Relaxed structures from a DFT study of H on As's site in In3AlAs4 (P-43m)

They can include metastable forms and reference structures, such as a clean host or a free molecule. Learned potentials proposed many of the starting structures, and made any amorphous part.

A periodic cell (Al6As23HIn18, charge +1, atomic moments summing to 0.5 μB), relaxed in r2SCAN+rVV10:
48
Lattice="-5.9727 -5.9727 5.9727 -5.9727 5.9727 5.9727 -5.9727 0 -11.9455" pbc="T T T"
In -9.047 -0.136 -8.864
As -7.464 1.372 -7.406
As -10.523 -1.612 -7.222
Al -5.921 0.014 -6.034
In -9.014 2.999 -5.985
Al -11.946 -0.041 -5.937
In -8.832 -3.142 -5.794
H -11.543 -4.752 -4.702
As -7.297 -1.425 -4.552
As -4.54 1.442 -4.564
As -10.512 1.403 -4.531
In -12.089 -3.041 -3.016
In -8.896 -0.016 -3.03
In -3.014 -0.02 -3.007
In -11.925 3.005 -2.99
In -5.976 2.987 -2.991
In -14.961 -0.033 -2.929
As -10.446 -1.544 -1.55
As -10.453 4.671 -1.587
As -4.517 -1.426 -1.397
As -13.326 1.383 -1.442
As -7.388 1.418 -1.44
As -16.572 -1.316 -1.289
Al -11.863 -0.067 -0.092
In -8.942 3.045 -0.088
In -8.913 -3.009 0.002
Al -5.971 0.002 0.033
Al -0.198 0.087 0.135
As -13.33 -1.449 1.338
As -10.473 1.428 1.348
As -7.378 -1.455 1.448
As -7.408 4.538 1.429
As -1.516 -1.485 1.482
As -4.575 1.411 1.539
In -14.768 0.145 2.847
In -5.98 -3.029 3.024
In -8.941 0.005 2.959
In -11.85 2.99 2.979
In -5.998 3.037 3.063
As -7.482 -4.545 4.532
As -10.52 -1.423 4.522
As -7.389 1.393 4.564
As -13.292 1.465 4.55
In -9.049 -3.037 5.972
Al -11.931 -0.029 5.985
In -8.975 2.928 5.975
As -7.469 -1.464 7.378
As -10.519 1.396 7.429

A periodic cell (Al6As23HIn18, charge +2), relaxed in HSE06:
48
Lattice="-5.9727 -5.9727 5.9727 -5.9727 5.9727 5.9727 -5.9727 0 -11.9455" pbc="T T T"
As -7.437 1.375 -7.398
In -8.696 -2.731 -6.252
Al -11.937 0.034 -5.959
In -9.009 2.985 -5.998
Al -11.902 -5.914 -5.947
Al -5.936 0.048 -5.94
H -10.933 -4.951 -5.019
As -7.361 -1.399 -4.496
As -10.507 1.431 -4.531
As -4.519 1.439 -4.509
In -8.946 0.042 -2.983
In -2.971 -0.022 -2.971
In -11.971 2.989 -3.036
In -12.227 -2.713 -2.714
As -13.366 1.373 -1.466
As -10.454 -1.394 -1.387
As -4.535 -1.419 -1.418
As -7.395 1.446 -1.433
As -10.572 4.529 -1.427
Al -5.974 0.005 0.001
Al -11.902 0.051 0.037
In -8.933 2.996 0.004
In -8.949 -2.992 0.055
As -13.362 -1.448 1.368
As -7.391 -1.425 1.437
As -1.416 -1.404 1.411
As -4.566 1.438 1.445
As -7.394 4.557 1.427
As -10.467 1.447 1.452
In -3.018 -0.029 2.939
In -11.93 -2.981 2.996
In -6.006 -3.037 2.958
In -8.935 -0.015 3.006
In -11.882 2.99 2.992
In -5.991 2.997 2.991
In -14.656 -0.27 3.254
As -7.397 -4.561 4.542
As -10.509 -1.427 4.544
As -4.609 -1.442 4.525
As -7.395 1.433 4.548
As -4.568 4.554 4.545
As -13.329 1.487 4.58
In -8.991 -3.044 5.936
Al -11.909 -0.001 5.996
In -8.934 3.006 5.958
As -7.427 -1.441 7.339
As -10.485 1.451 7.389
In -9.007 -0.032 8.932

A periodic cell (Al6As23HIn18, charge +1, net moment 1 μB), relaxed in HSE06:
48
Lattice="-5.9727 -5.9727 5.9727 -5.9727 5.9727 5.9727 -5.9727 0 -11.9455" pbc="T T T"
In -8.997 -0.107 -8.917
As -7.446 1.391 -7.395
As -10.479 -1.566 -7.255
Al -11.907 -0.013 -5.955
Al -5.919 0.024 -6.008
In -9.015 2.995 -5.973
In -8.865 -3.13 -5.791
H -11.068 -4.999 -5.034
As -7.323 -1.415 -4.539
As -10.523 1.436 -4.507
As -4.555 1.465 -4.541
In -8.887 0.035 -3.029
In -2.998 0.007 -3.015
In -11.952 3.034 -2.974
In -12.178 -2.726 -2.715
As -10.465 4.678 -1.569
As -10.388 -1.402 -1.41
As -4.493 -1.408 -1.405
As -13.353 1.4 -1.432
As -7.381 1.454 -1.435
In -8.944 3.066 -0.081
In -8.899 -3.013 0.045
Al -11.88 0.023 -0.01
Al -5.96 0.004 0.007
Al -0.057 0.002 -0.005
As -13.359 -1.414 1.358
As -1.458 -1.449 1.43
As -10.468 1.49 1.401
As -7.401 4.553 1.42
As -7.367 -1.43 1.452
As -4.547 1.393 1.489
In -14.815 0.176 2.855
In -5.96 -2.993 3.024
In -11.949 -2.937 2.997
In -8.936 0.021 2.965
In -11.865 3.03 3.008
In -5.992 2.987 2.986
As -7.428 -4.556 4.514
As -10.482 -1.417 4.541
As -4.579 4.551 4.542
As -7.376 1.406 4.555
As -13.303 1.478 4.551
In -8.995 -3.06 5.964
Al -11.919 -0.013 5.98
In -8.946 2.952 5.973
As -7.429 -1.448 7.363
As -10.515 1.435 7.415
In -8.982 -0.009 8.965

A periodic cell (Al6As23HIn18), relaxed in HSE06:
48
Lattice="-5.9727 -5.9727 5.9727 -5.9727 5.9727 5.9727 -5.9727 0 -11.9455" pbc="T T T"
In -9.01 -0.16 -8.854
As -7.435 1.389 -7.395
As -10.4 -1.665 -7.134
Al -5.877 -0.004 -6.056
Al -11.87 -0.056 -5.942
In -8.972 3.014 -5.942
In -8.889 -3.368 -5.506
H -11.432 -4.95 -4.907
As -7.283 -1.45 -4.607
As -4.545 1.461 -4.572
As -10.495 1.428 -4.509
In -8.829 -0.002 -3.074
In -3.008 -0.007 -3.044
In -14.918 0.023 -2.914
In -11.898 3.04 -2.946
In -12.136 -2.772 -2.736
As -10.368 4.772 -1.68
As -16.521 -1.377 -1.359
As -10.341 -1.427 -1.435
As -4.474 -1.42 -1.395
As -13.314 1.445 -1.385
As -7.358 1.441 -1.446
In -8.946 3.091 -0.14
In -8.841 -3.05 0.016
Al -11.85 -0.005 -0.029
Al -5.941 0.005 0.023
Al -0.18 -0.002 0.043
As -13.338 -1.379 1.395
As -10.444 1.494 1.377
As -7.389 4.525 1.419
As -7.336 -1.453 1.461
As -4.529 1.383 1.531
In -14.874 0.469 2.589
In -11.931 -2.938 2.979
In -8.916 0.017 2.951
In -11.86 3.024 3.009
In -5.963 3.005 3.032
In -5.918 -2.983 3.081
As -7.463 -4.558 4.494
As -10.463 -1.422 4.545
As -13.287 1.414 4.513
As -7.351 1.379 4.569
In -8.983 -3.056 5.992
Al -11.92 -0.021 5.98
In -8.965 2.895 5.987
As -7.422 -1.445 7.403
As -7.475 4.455 7.438
As -10.524 1.401 7.452

A periodic cell (Al6As23HIn18, charge -1, net moment 1 μB), relaxed in HSE06:
48
Lattice="-5.9727 -5.9727 5.9727 -5.9727 5.9727 5.9727 -5.9727 0 -11.9455" pbc="T T T"
In -8.971 -0.112 -8.834
As -7.414 1.437 -7.392
As -10.415 -1.636 -7.182
Al -5.965 -0.002 -6.02
Al -11.891 -0.09 -5.905
In -8.935 3.04 -5.938
In -8.884 -3.31 -5.613
H -11.404 -4.905 -5.06
As -4.591 1.502 -4.583
As -7.33 -1.442 -4.533
As -10.475 1.43 -4.524
As -13.213 -1.6 -4.442
In -3.068 0.013 -3.068
In -11.617 -3.29 -2.984
In -14.817 -0.081 -2.953
In -8.9 -0.012 -2.981
In -11.883 3.037 -2.975
As -10.422 4.758 -1.609
As -16.505 -1.394 -1.394
As -10.445 -1.441 -1.412
As -4.492 -1.42 -1.392
As -13.302 1.438 -1.423
As -7.365 1.462 -1.432
Al -0.182 -0.009 -0.059
In -8.963 3.087 -0.107
In -8.871 -2.965 0.027
Al -11.902 -0.019 -0.002
Al -5.936 0.029 0.029
As -10.463 1.484 1.396
As -7.403 4.537 1.435
As -7.319 -1.428 1.487
As -13.466 -1.261 1.482
As -4.495 1.402 1.51
In -15.105 0.636 2.693
In -11.986 -2.885 2.969
In -8.924 0.028 2.979
In -11.888 3 3.032
In -5.958 2.986 3.019
In -5.9 -3.016 3.056
As -7.503 -4.55 4.448
As -13.339 1.435 4.549
As -10.474 -1.422 4.563
As -7.345 1.381 4.591
In -8.917 -2.997 6.016
Al -11.931 -0.005 5.983
In -8.957 2.917 5.999
As -7.454 4.493 7.424
As -10.468 1.361 7.458

A periodic cell (Al6As23HIn18, charge -2), relaxed in HSE06:
48
Lattice="-5.9727 -5.9727 5.9727 -5.9727 5.9727 5.9727 -5.9727 0 -11.9455" pbc="T T T"
In -8.984 -0.079 -8.828
As -7.487 1.466 -7.335
As -10.401 -1.633 -7.193
Al -6.01 0.006 -6.008
Al -11.898 -0.1 -5.914
In -8.971 3.073 -5.909
In -8.886 -3.407 -5.631
H -11.21 -4.849 -5.288
As -7.378 -1.433 -4.552
As -4.622 1.525 -4.593
As -10.506 1.444 -4.525
As -13.187 -1.63 -4.431
In -3.098 0.029 -3.088
In -14.806 -0.079 -3.003
In -8.942 -0.016 -2.979
In -11.883 3.075 -2.986
In -11.61 -3.403 -2.926
In -5.968 -2.94 -2.942
As -10.438 4.778 -1.592
As -13.292 1.454 -1.494
As -10.515 -1.424 -1.41
As -4.515 -1.401 -1.398
As -7.402 1.483 -1.438
Al -0.137 0.032 -0.141
In -9.016 3.09 -0.104
In -8.91 -2.92 0.019
Al -11.949 0 -0.005
Al -5.962 0.057 0.012
As -1.448 -1.393 1.43
As -10.513 1.499 1.41
As -7.425 4.549 1.419
As -7.343 -1.391 1.482
As -13.535 -1.203 1.51
As -4.502 1.413 1.479
In -15.24 0.779 2.679
In -12.038 -2.858 2.942
In -5.908 -2.976 3.044
In -8.963 0.051 2.984
In -5.976 2.98 2.988
As -7.525 -4.525 4.415
As -13.394 1.46 4.538
As -10.51 -1.413 4.561
As -7.362 1.394 4.591
In -8.916 -2.968 6.009
Al -11.962 0.033 5.966
In -8.941 2.973 6.005
As -10.477 1.395 7.438
As -10.535 -1.403 10.491

A periodic cell (Al6As23HIn18, charge +1, net moment 1 μB), relaxed in HSE06:
48
Lattice="-5.9727 -5.9727 5.9727 -5.9727 5.9727 5.9727 -5.9727 0 -11.9455" pbc="T T T"
As -10.53 -1.495 -7.355
As -7.424 1.37 -7.389
In -8.732 -2.866 -6.074
Al -5.912 0.004 -5.973
In -8.957 3.008 -5.963
Al -11.916 0.006 -5.942
H -11.064 -4.969 -5.079
As -7.325 -1.411 -4.478
As -10.497 1.438 -4.526
As -4.555 1.466 -4.528
As -13.369 4.532 -4.545
In -8.932 0.03 -2.988
In -3.01 -0.01 -3.011
In -11.924 3.018 -2.982
In -12.1 -2.804 -2.737
As -10.474 4.623 -1.505
As -10.419 -1.404 -1.368
As -4.516 -1.427 -1.411
As -13.34 1.374 -1.446
As -7.386 1.442 -1.428
In -8.894 -3.022 0.045
Al -5.964 -0.005 0.004
In -8.939 3.033 -0.043
Al -11.913 0.004 0.055
As -13.414 -1.375 1.443
As -10.47 1.464 1.428
As -7.397 4.54 1.44
As -7.373 -1.43 1.454
As -4.549 1.418 1.457
In -14.978 0.24 2.885
In -5.976 -3.034 2.982
In -11.967 -2.94 2.997
In -3.006 -0.055 2.972
In -8.94 -0.001 2.991
In -11.891 2.958 3.041
In -5.982 2.98 3
As -7.43 -4.568 4.506
As -10.493 -1.43 4.55
As -13.33 1.422 4.578
As -7.381 1.407 4.562
As -4.555 4.534 4.55
Al -5.999 -5.956 5.953
In -8.973 -3.044 5.952
Al -11.916 -0.021 5.998
In -8.935 2.976 5.973
As -7.384 -1.477 7.377
As -10.479 1.423 7.409
In -8.973 -0.042 8.956

A periodic cell (Al6As23HIn18, charge -4), relaxed in HSE06:
48
Lattice="-5.9727 -5.9727 5.9727 -5.9727 5.9727 5.9727 -5.9727 0 -11.9455" pbc="T T T"
In -8.901 0.035 -8.877
As -7.262 1.525 -7.481
As -10.413 -1.415 -7.319
Al -11.929 0.004 -5.969
Al -5.994 -0.016 -5.996
In -8.86 2.955 -5.975
In -9.312 -3.302 -5.495
H -10.94 -5.325 -5.029
As -7.436 -1.43 -4.574
As -4.531 1.463 -4.57
As -13.264 -1.447 -4.466
As -10.498 1.464 -4.527
As -13.395 4.503 -4.515
In -11.435 -3.321 -3.351
In -6.028 -2.933 -2.961
In -8.951 -0.016 -2.962
In -2.977 0.049 -2.999
In -14.804 0.023 -2.943
In -11.943 2.957 -2.892
As -10.563 -1.435 -1.451
As -10.461 4.628 -1.488
As -4.524 -1.401 -1.417
As -7.387 1.476 -1.412
As -13.438 1.521 -1.288
In -8.934 -2.93 -0.041
Al -11.975 -0.021 -0.005
Al -5.95 0.048 0.009
In -9.029 3.016 -0.028
As -4.471 1.441 1.411
As -7.407 4.544 1.419
As -7.375 -1.387 1.455
As -13.459 -1.334 1.5
As -10.552 1.457 1.456
In -15.249 0.49 2.694
In -11.972 -2.932 2.935
In -5.939 2.979 2.945
In -8.967 0.045 2.99
In -5.901 -2.897 3.052
As -7.375 -4.524 4.549
As -13.379 1.417 4.548
As -7.397 1.469 4.542
As -4.496 4.491 4.493
As -10.513 -1.407 4.557
Al -5.991 5.859 5.923
In -8.884 -2.901 6.009
Al -11.941 0.065 5.992
In -8.986 2.976 6.013
As -10.506 1.426 7.483

A periodic cell (Al6As23HIn18, charge -3, net moment 1 μB), relaxed in HSE06:
48
Lattice="-5.9727 -5.9727 5.9727 -5.9727 5.9727 5.9727 -5.9727 0 -11.9455" pbc="T T T"
In -8.954 -0.026 -8.843
As -7.378 1.51 -7.428
As -10.424 -1.537 -7.252
Al -6.021 0.008 -6.009
In -8.926 3.009 -5.951
Al -11.927 -0.048 -5.949
In -9.118 -3.358 -5.518
H -11.134 -4.976 -5.242
As -7.414 -1.415 -4.563
As -4.584 1.494 -4.594
As -13.234 -1.543 -4.46
As -10.512 1.453 -4.532
In -11.497 -3.354 -3.161
In -3.057 0.033 -3.059
In -6.008 -2.925 -2.959
In -14.811 -0.026 -2.982
In -8.956 -0.009 -2.969
In -11.929 3.011 -2.948
As -10.473 4.694 -1.535
As -10.549 -1.415 -1.428
As -4.531 -1.398 -1.409
As -13.39 1.501 -1.391
As -7.401 1.486 -1.428
In -9.03 3.054 -0.068
In -8.935 -2.914 -0.016
Al -11.973 0.006 -0.014
Al -5.965 0.059 0.009
As -1.456 -1.424 1.441
As -4.495 1.426 1.448
As -10.544 1.485 1.432
As -7.423 4.548 1.411
As -7.369 -1.383 1.462
As -13.492 -1.279 1.489
In -15.233 0.578 2.693
In -12.006 -2.899 2.933
In -5.923 -2.938 3.039
In -8.977 0.052 2.982
In -5.966 2.984 2.963
As -7.481 -4.525 4.458
As -13.403 1.448 4.532
As -10.523 -1.407 4.553
As -7.391 1.436 4.56
Al -6.076 5.933 5.851
In -8.915 -2.936 6.002
Al -11.966 0.054 5.967
In -8.972 2.98 6.006
As -10.505 1.412 7.451
As -10.508 -1.439 10.473

A periodic cell (Al6As23HIn18, charge -2, net moment 2 μB), relaxed in HSE06:
48
Lattice="-5.9727 -5.9727 5.9727 -5.9727 5.9727 5.9727 -5.9727 0 -11.9455" pbc="T T T"
In -8.923 -0.016 -8.873
As -7.289 1.521 -7.505
As -10.445 -1.485 -7.281
Al -11.933 -0.012 -5.955
Al -6.001 0.024 -6.019
In -8.901 2.989 -5.996
In -9.193 -3.19 -5.492
H -11.127 -5.103 -5.151
As -4.581 1.5 -4.579
As -13.253 -1.498 -4.475
As -7.403 -1.395 -4.547
As -10.506 1.465 -4.532
In -11.446 -3.194 -3.221
In -5.989 -2.936 -2.966
In -8.94 0.026 -2.964
In -3.043 0.047 -3.039
In -14.831 -0.019 -2.946
In -11.97 2.989 -2.928
As -10.492 4.665 -1.526
As -10.515 -1.393 -1.416
As -4.528 -1.4 -1.419
As -7.387 1.491 -1.42
As -13.462 1.517 -1.305
In -9.003 3.061 -0.058
In -8.924 -2.928 -0.003
Al -11.982 0.018 -0.004
Al -5.958 0.043 0.008
As -4.495 1.421 1.447
As -10.527 1.483 1.421
As -7.421 4.563 1.421
As -7.364 -1.395 1.464
As -13.481 -1.304 1.469
In -15.171 0.466 2.763
In -5.922 -2.952 3.04
In -11.992 -2.892 2.958
In -8.966 0.045 2.977
In -5.972 2.976 2.952
As -7.451 -4.534 4.49
As -13.376 1.45 4.547
As -4.538 4.508 4.498
As -10.505 -1.403 4.557
As -7.397 1.443 4.551
Al -6.071 5.885 5.875
In -8.913 -2.947 6.005
Al -11.948 0.042 5.981
In -8.992 2.962 5.992
As -7.446 4.506 7.41
As -10.498 1.404 7.462

A periodic cell (Al6As23HIn18, charge +2), relaxed in DD-RSH-CAM:
48
Lattice="-5.9727 -5.9727 5.9727 -5.9727 5.9727 5.9727 -5.9727 0 -11.9455" pbc="T T T"
As -7.377 -1.39 -10.534
As -7.433 1.377 -7.399
In -8.733 -2.77 -6.214
Al -11.936 0.029 -5.958
In -9.01 2.985 -5.996
Al -11.884 -5.896 -5.935
Al -5.94 0.047 -5.939
H -10.919 -4.936 -5.027
As -7.366 -1.406 -4.503
As -10.509 1.425 -4.532
As -4.517 1.433 -4.512
In -8.945 0.037 -2.985
In -2.968 -0.023 -2.967
In -11.97 2.989 -3.034
In -12.196 -2.744 -2.743
As -13.369 1.375 -1.46
As -10.458 -1.399 -1.392
As -4.541 -1.415 -1.415
As -7.393 1.444 -1.433
As -10.572 4.537 -1.428
Al -11.901 0.049 0.034
Al -5.976 0.007 0.004
In -8.935 2.997 0.002
In -8.949 -2.994 0.051
As -13.363 -1.441 1.369
As -7.391 -1.425 1.436
As -4.571 1.44 1.448
As -7.391 4.562 1.422
As -10.473 1.446 1.451
In -3.019 -0.029 2.942
In -11.929 -2.982 2.993
In -6.005 -3.036 2.959
In -8.935 -0.014 3.007
In -11.887 2.989 2.993
In -5.997 3.001 2.995
In -14.687 -0.239 3.223
As -7.39 -4.562 4.548
As -10.511 -1.426 4.545
As -4.607 -1.447 4.532
As -7.393 1.43 4.553
As -13.333 1.478 4.577
As -4.57 4.561 4.553
In -8.992 -3.045 5.936
Al -11.903 0.004 5.996
In -8.927 3.015 5.956
As -7.422 -1.447 7.339
As -10.479 1.457 7.388
In -9.005 -0.035 8.932

A periodic cell (Al6As23HIn18, charge +1, net moment 1 μB), relaxed in DD-RSH-CAM:
48
Lattice="-5.9727 -5.9727 5.9727 -5.9727 5.9727 5.9727 -5.9727 0 -11.9455" pbc="T T T"
In -8.998 -0.111 -8.913
As -7.439 1.387 -7.397
As -10.475 -1.571 -7.243
Al -11.904 -0.015 -5.955
Al -5.919 0.021 -6.01
In -9.013 2.993 -5.973
In -8.888 -3.152 -5.764
H -11.057 -4.991 -5.027
As -7.326 -1.42 -4.551
As -10.528 1.434 -4.508
As -4.561 1.462 -4.544
In -5.897 -2.943 -2.966
In -8.885 0.032 -3.033
In -2.998 0.008 -3.015
In -11.954 3.035 -2.968
In -12.154 -2.747 -2.735
As -10.463 4.691 -1.576
As -10.389 -1.401 -1.41
As -4.495 -1.406 -1.402
As -13.358 1.402 -1.421
As -7.379 1.45 -1.433
In -8.949 3.069 -0.086
In -8.899 -3.016 0.043
Al -11.882 0.021 -0.012
Al -5.96 0.005 0.007
Al -0.045 0.015 0.007
As -13.365 -1.403 1.358
As -7.364 -1.428 1.448
As -1.45 -1.442 1.428
As -10.473 1.489 1.396
As -7.399 4.555 1.416
As -4.549 1.39 1.49
In -14.838 0.202 2.832
In -5.957 -2.99 3.027
In -11.953 -2.934 2.996
In -8.937 0.022 2.963
In -5.991 2.99 2.989
As -7.42 -4.559 4.519
As -10.484 -1.414 4.544
As -13.307 1.467 4.546
As -7.372 1.401 4.558
As -4.581 4.559 4.55
In -8.994 -3.061 5.965
Al -11.92 -0.012 5.979
In -8.944 2.953 5.975
As -7.421 -1.45 7.359
As -10.518 1.433 7.413
In -8.979 -0.009 8.966

A periodic cell (Al6As23HIn18), relaxed in DD-RSH-CAM:
48
Lattice="-5.9727 -5.9727 5.9727 -5.9727 5.9727 5.9727 -5.9727 0 -11.9455" pbc="T T T"
As -7.475 -1.503 -10.441
In -9.026 -0.164 -8.806
As -7.438 1.386 -7.386
As -10.423 -1.68 -7.116
Al -5.873 -0.008 -6.063
Al -11.883 -0.06 -5.931
In -8.962 3.039 -5.946
In -8.88 -3.374 -5.518
H -11.72 -4.711 -4.674
As -7.269 -1.459 -4.62
As -4.523 1.457 -4.586
As -10.474 1.419 -4.524
In -8.837 -0.042 -3.065
In -12.045 -3.067 -3.03
In -2.997 -0.007 -3.035
In -14.903 0.015 -2.875
In -11.862 3.032 -2.95
As -10.348 4.774 -1.675
As -10.405 -1.549 -1.564
As -4.476 -1.417 -1.393
As -13.284 1.448 -1.384
As -7.354 1.422 -1.45
As -16.553 -1.275 -1.249
Al -11.832 -0.074 -0.104
In -8.922 3.088 -0.137
In -8.851 -3.033 -0.031
Al -5.931 0.021 0.038
Al -0.239 0.107 0.158
As -10.437 1.454 1.323
As -7.336 -1.456 1.443
As -13.309 -1.384 1.386
As -7.367 4.538 1.423
As -4.526 1.407 1.562
In -14.848 0.441 2.597
In -8.903 0.028 2.938
In -11.921 -2.959 2.97
In -11.832 3.005 2.979
In -5.917 -2.988 3.066
In -5.949 3.057 3.082
As -7.47 -4.532 4.513
As -10.477 -1.405 4.524
As -13.266 1.415 4.503
As -7.34 1.388 4.576
In -9.009 -3.02 5.989
Al -11.905 -0.008 5.976
In -8.952 2.912 5.991
As -7.434 -1.443 7.407
As -10.498 1.392 7.459

A periodic cell (Al6As23HIn18, charge -1, net moment 1 μB), relaxed in DD-RSH-CAM:
48
Lattice="-5.9727 -5.9727 5.9727 -5.9727 5.9727 5.9727 -5.9727 0 -11.9455" pbc="T T T"
In -8.97 -0.113 -8.83
As -7.408 1.442 -7.396
As -10.416 -1.635 -7.176
Al -5.967 -0.002 -6.024
Al -11.89 -0.091 -5.903
In -8.934 3.042 -5.939
In -8.898 -3.315 -5.609
H -11.396 -4.898 -5.05
As -4.598 1.502 -4.589
As -7.332 -1.442 -4.543
As -10.477 1.428 -4.527
As -13.205 -1.601 -4.441
In -3.07 0.014 -3.07
In -11.608 -3.299 -2.999
In -14.814 -0.083 -2.952
In -8.901 -0.016 -2.982
In -11.882 3.037 -2.974
As -10.422 4.763 -1.608
As -16.508 -1.385 -1.386
As -10.456 -1.444 -1.415
As -4.494 -1.418 -1.389
As -13.303 1.441 -1.418
As -7.363 1.457 -1.43
In -8.965 3.087 -0.11
In -8.872 -2.964 0.024
Al -11.906 -0.02 -0.005
Al -5.935 0.03 0.03
Al -0.174 0.003 -0.048
As -10.468 1.481 1.391
As -7.401 4.538 1.433
As -7.315 -1.426 1.484
As -13.467 -1.255 1.482
As -4.496 1.399 1.51
In -15.112 0.631 2.691
In -11.988 -2.884 2.969
In -8.924 0.029 2.977
In -11.89 3 3.031
In -5.956 2.988 3.022
In -5.897 -3.016 3.056
As -7.499 -4.553 4.452
As -13.341 1.425 4.548
As -10.475 -1.42 4.565
As -7.34 1.376 4.595
In -8.915 -2.996 6.019
Al -11.931 -0.006 5.983
In -8.955 2.917 6
As -7.448 4.499 7.421
As -10.47 1.354 7.456

A periodic cell (Al6As23HIn18, charge -2), relaxed in DD-RSH-CAM:
48
Lattice="-5.9727 -5.9727 5.9727 -5.9727 5.9727 5.9727 -5.9727 0 -11.9455" pbc="T T T"
In -8.983 -0.08 -8.826
As -7.484 1.47 -7.336
As -10.401 -1.632 -7.186
Al -6.012 0.006 -6.012
Al -11.897 -0.101 -5.912
In -8.971 3.076 -5.906
In -8.899 -3.411 -5.631
H -11.199 -4.843 -5.278
As -7.381 -1.436 -4.564
As -4.628 1.524 -4.599
As -10.509 1.442 -4.528
As -13.181 -1.63 -4.431
In -3.1 0.029 -3.09
In -14.804 -0.08 -3.002
In -8.943 -0.02 -2.981
In -11.881 3.078 -2.986
In -11.609 -3.407 -2.939
In -5.972 -2.94 -2.943
As -10.436 4.784 -1.591
As -13.292 1.457 -1.491
As -10.526 -1.426 -1.413
As -4.517 -1.399 -1.394
As -7.4 1.478 -1.437
In -9.018 3.089 -0.106
In -8.91 -2.92 0.016
Al -11.952 0 -0.007
Al -5.961 0.058 0.013
As -1.441 -1.385 1.427
As -10.52 1.496 1.406
As -7.422 4.548 1.417
As -7.339 -1.388 1.479
As -13.534 -1.197 1.512
As -4.502 1.41 1.479
In -15.243 0.77 2.677
In -12.039 -2.857 2.941
In -5.905 -2.976 3.045
In -8.964 0.052 2.984
In -5.975 2.98 2.99
As -7.521 -4.528 4.418
As -13.396 1.449 4.537
As -10.512 -1.411 4.564
As -7.357 1.389 4.595
Al -6.1 -5.927 5.842
In -8.914 -2.967 6.01
Al -11.963 0.032 5.966
In -8.939 2.973 6.007
As -10.479 1.389 7.437
As -10.538 -1.395 10.497

A periodic cell (Al6As23HIn18, charge +1, net moment 1 μB), relaxed in DD-RSH-CAM:
48
Lattice="-5.9727 -5.9727 5.9727 -5.9727 5.9727 5.9727 -5.9727 0 -11.9455" pbc="T T T"
As -7.416 1.368 -7.393
As -10.529 -1.5 -7.344
In -8.758 -2.895 -6.04
Al -5.912 0.004 -5.975
In -8.954 3.007 -5.965
Al -11.915 0.004 -5.941
H -11.053 -4.966 -5.068
As -7.325 -1.411 -4.485
As -10.5 1.436 -4.529
As -4.56 1.466 -4.531
As -13.362 4.54 -4.547
In -8.933 0.027 -2.99
In -3.011 -0.009 -3.011
In -11.925 3.016 -2.98
In -12.068 -2.83 -2.762
As -10.473 4.636 -1.513
As -10.424 -1.404 -1.367
As -4.52 -1.425 -1.409
As -13.344 1.374 -1.437
As -7.384 1.438 -1.427
In -8.894 -3.022 0.043
Al -5.964 -0.004 0.004
In -8.941 3.037 -0.048
Al -11.914 0.004 0.055
As -13.421 -1.362 1.443
As -10.473 1.464 1.422
As -7.394 4.542 1.436
As -7.37 -1.428 1.451
As -4.551 1.416 1.455
In -14.998 0.265 2.863
In -5.973 -3.033 2.984
In -11.972 -2.935 2.996
In -3.008 -0.058 2.975
In -8.941 0 2.99
In -11.895 2.957 3.04
In -5.981 2.982 3.003
As -7.423 -4.573 4.512
As -10.496 -1.427 4.553
As -13.336 1.412 4.572
As -7.378 1.403 4.566
As -4.558 4.541 4.558
Al -5.987 -5.944 5.964
In -8.971 -3.044 5.953
Al -11.918 -0.019 5.996
In -8.932 2.978 5.975
As -7.375 -1.481 7.376
As -10.482 1.42 7.405
In -8.969 -0.043 8.955

A periodic cell (Al6As23HIn18, charge -4), relaxed in DD-RSH-CAM:
48
Lattice="-5.9727 -5.9727 5.9727 -5.9727 5.9727 5.9727 -5.9727 0 -11.9455" pbc="T T T"
In -8.896 0.037 -8.876
As -7.254 1.531 -7.483
As -10.471 4.498 -7.446
As -10.407 -1.414 -7.313
Al -11.926 0 -5.967
Al -5.995 -0.017 -6.001
In -8.859 2.955 -5.975
In -9.319 -3.307 -5.498
H -10.925 -5.316 -5.016
As -7.441 -1.432 -4.589
As -4.536 1.46 -4.576
As -13.256 -1.447 -4.46
As -10.5 1.463 -4.53
As -13.387 4.509 -4.518
In -11.438 -3.324 -3.357
In -6.035 -2.934 -2.964
In -8.953 -0.02 -2.964
In -2.976 0.051 -2.999
In -14.802 0.025 -2.939
In -11.943 2.958 -2.891
As -10.578 -1.438 -1.456
As -10.459 4.634 -1.491
As -4.527 -1.401 -1.416
As -7.386 1.472 -1.412
As -13.439 1.526 -1.279
In -8.937 -2.931 -0.047
Al -11.98 -0.021 -0.005
Al -5.95 0.047 0.009
In -9.031 3.015 -0.03
As -4.47 1.437 1.408
As -7.405 4.545 1.416
As -7.373 -1.387 1.451
As -13.464 -1.327 1.502
As -10.559 1.453 1.453
In -15.256 0.489 2.687
In -11.974 -2.931 2.934
In -5.937 2.979 2.946
In -8.968 0.046 2.99
In -5.899 -2.897 3.055
As -13.385 1.405 4.541
As -7.392 1.465 4.547
As -7.367 -4.528 4.557
As -10.517 -1.406 4.561
Al -5.975 5.872 5.937
In -8.881 -2.9 6.01
Al -11.944 0.065 5.99
In -8.985 2.975 6.016
As -10.511 1.42 7.483
